Relaxed crystal structures

CaAg2SiSe4 (I222), relaxed in r2SCAN+rVV10:
{"group": "I222", "cell": {"a": 7.099, "b": 7.331, "c": 7.322}, "sites": [["Ag", "4g", 0, 0.2983, 0], ["Ca", "2b", 0.5, 0, 0], ["Si", "2c", 0, 0, 0.5], ["Se", "8k", 0.1851, 0.1773, 0.318]]}

CaCu2SiSe4 (I-42m), relaxed in r2SCAN+rVV10:
{"group": "I-42m", "cell": {"a": 6.189, "c": 9.445}, "sites": [["Ca", "2a", 0, 0, 0], ["Cu", "4d", 0, 0.5, 0.25], ["Si", "2b", 0, 0, 0.5], ["Se", "8i", 0.21, 0.21, 0.3585]]}

SrCu2SiSe4 (I-42m), relaxed in r2SCAN+rVV10:
{"group": "I-42m", "cell": {"a": 6.567, "c": 8.333}, "sites": [["Sr", "2a", 0, 0, 0], ["Cu", "4d", 0, 0.5, 0.25], ["Si", "2b", 0, 0, 0.5], ["Se", "8i", 0.1988, 0.1988, 0.3413]]}

BaAg2SiTe4 (I222), relaxed in r2SCAN+rVV10:
{"group": "I222", "cell": {"a": 7.545, "b": 8.777, "c": 7.603}, "sites": [["Ag", "4g", 0, 0.2705, 0], ["Ba", "2b", 0.5, 0, 0], ["Si", "2c", 0, 0, 0.5], ["Te", "8k", 0.194, 0.1598, 0.3055]]}

CaAg2SiS4 (I222), relaxed in r2SCAN+rVV10:
{"group": "I222", "cell": {"a": 6.816, "b": 7.046, "c": 6.926}, "sites": [["Ag", "4g", 0, 0.2854, 0], ["Ca", "2b", 0.5, 0, 0], ["Si", "2c", 0, 0, 0.5], ["S", "8k", 0.1805, 0.1727, 0.321]]}

SrAu2SiS4 (I222), relaxed in r2SCAN:
{"group": "I222", "cell": {"a": 6.26, "b": 7.483, "c": 8.142}, "sites": [["Au", "4g", 0, 0.3055, 0], ["Sr", "2b", 0.5, 0, 0], ["Si", "2c", 0, 0, 0.5], ["S", "8k", 0.1899, 0.1688, 0.3433]]}

SrAg2SiSe4 (I222), relaxed in r2SCAN+rVV10:
{"group": "I222", "cell": {"a": 7.057, "b": 7.842, "c": 7.105}, "sites": [["Ag", "4g", 0, 0.3092, 0], ["Sr", "2b", 0.5, 0, 0], ["Si", "2c", 0, 0, 0.5], ["Se", "8k", 0.1868, 0.1624, 0.3097]]}

BaAu2SiSe4 (I222), relaxed in r2SCAN+rVV10:
{"group": "I222", "cell": {"a": 6.598, "b": 8.251, "c": 7.923}, "sites": [["Au", "4g", 0, 0.3238, 0], ["Ba", "2b", 0.5, 0, 0], ["Si", "2c", 0, 0, 0.5], ["Se", "8k", 0.1929, 0.1606, 0.3261]]}

SrAg2SiS4 (I222), relaxed in r2SCAN+rVV10:
{"group": "I222", "cell": {"a": 6.742, "b": 7.543, "c": 6.782}, "sites": [["Ag", "4g", 0, 0.295, 0], ["Sr", "2b", 0.5, 0, 0], ["Si", "2c", 0, 0, 0.5], ["S", "8k", 0.1833, 0.158, 0.3142]]}

BaAg2SiSe4 (Ama2), relaxed in r2SCAN+rVV10:
{"group": "Ama2", "cell": {"a": 11.397, "b": 11.176, "c": 6.689}, "sites": [["Ba", "4a", 0, 0, 0], ["Ag", "8c", 0.1267, 0.1993, 0.4325], ["Si", "4b", 0.25, 0.3594, 0.9218], ["Se", "4b", 0.25, 0.0349, 0.2446], ["Se", "4b", 0.25, 0.396, 0.2532], ["Se", "8c", 0.0898, 0.258, 0.8062]]}

BaAg2SiSe4 (P3121), relaxed in r2SCAN+rVV10:
{"group": "P3_121", "cell": {"a": 6.677, "c": 16.61}, "sites": [["Ba", "3a", 0.4615, 0, "1/3"], ["Si", "3b", 0.2794, 0, "5/6"], ["Ag", "6c", 0.0982, 0.3721, 0.429], ["Se", "6c", 0.5203, 0.5312, 0.3883], ["Se", "6c", 0.7526, 0.0759, 0.5092]]}
